Relaxed surfaces of Zr12O23 (P1)

Miller indices refer to the conventional cell with roughly a = 7.3 Å, b = 7.5 Å, c = 8.6 Å, alpha = 87.0°, beta = 94.8°, gamma = 114.6°. A slab's termination, or an adsorbate's site, needn't be the most stable one. Unless it was free, the lattice is the bulk crystal's, which may come from another functional.

A (010) slab (46 O and 24 Zr atoms), relaxed in r2SCAN with the first 30 atoms held:
70
Lattice="7.3454 0 0 0.7073 8.516 0 0 0 29.1933" pbc="T T F"
O 7.449 4.95 11.945
O 3.355 0.643 11.976
O 6.042 7.557 12.033
Zr 0.68 7.01 12.112
O 1.329 2.756 12.413
O 4.59 5.204 12.651
Zr 5.262 0.99 12.973
O 7.242 0.412 13.099
O 2.586 7.331 13.095
O 5.867 3.065 13.195
Zr 1.831 1.049 13.448
Zr 0.394 4.045 13.899
O 3.701 2.044 14.194
O 2.316 4.669 14.28
O 7.65 6.204 14.265
Zr 4.318 4.107 14.376
O 5.661 8.41 14.673
O 0.869 2.314 14.928
Zr 2.252 6.584 15.217
O 4.245 6.039 15.327
O 2.134 0.143 15.402
Zr 6.152 6.674 15.682
Zr 4.01 1.147 16.153
O 0.699 7.665 16.449
O 5.941 1.766 16.513
O 3.97 3.374 16.48
Zr 0.58 1.208 16.634
O 1.973 5.506 16.937
O 5.178 7.937 17.194
O 0.503 3.164 17.562
O 3.636 6.474 7.698
O 0.696 0.309 7.924
O 7.348 6.414 8.297
Zr 5.366 6.96 8.55
O 5.148 0.559 8.687
Zr 1.881 7.084 8.676
Zr 7.154 1.307 9.376
O 1.823 2.028 9.663
O 7.107 3.447 9.791
O 3.801 7.903 9.789
Zr 3.722 1.347 10.008
O 5.205 5.742 10.159
O 0.997 8.191 10.44
O 3.679 3.417 10.587
Zr 1.602 3.845 10.72
O 2.186 5.897 10.694
O 5.59 1.751 10.965
Zr 5.598 3.956 11.166
Zr 4.098 6.895 11.613
Zr 5.868 3.692 17.519
O 2.506 1.552 17.645
O 6.443 5.723 17.569
Zr 2.457 3.814 17.995
Zr 0.957 6.757 18.413
O 0.25 0.455 18.656
O 4.361 4.775 18.864
Zr 4.92 6.846 18.866
O 2.865 7.303 18.979
O 5.476 2.432 19.144
O 1.36 4.985 19.437
Zr 2.118 0.84 19.625
O 6.774 7.227 19.765
O 2.684 2.846 19.915
O 4.006 0.126 19.979
Zr 6.04 0.812 20.219
Zr 4.705 3.544 20.828
Zr 0.968 3.681 20.933
O 0.663 1.547 20.952
O 6.436 4.396 21.202
O 5.196 1.877 21.674
